Relaxed surfaces of Cs2Ba2O3 (R-3m)

Miller indices refer to the conventional cell with roughly a = 4.0 Å, c = 39.1 Å. A slab's termination, or an adsorbate's site, needn't be the most stable one. Unless it was free, the lattice is the bulk crystal's, which may come from another functional.

A (0001) slab (2 Ba, 2 Cs and 3 O atoms), relaxed in r2SCAN:
7
Lattice="3.9787 0 0 -1.9894 3.4457 0 0 0 25.8824" pbc="T T F"
Cs 0 0 8.19
O 0 2.297 9.804
Ba 1.989 1.149 11.361
O 0 0 12.941
Ba 0 2.297 14.521
O 1.989 1.149 16.079
Cs 0 0 17.692
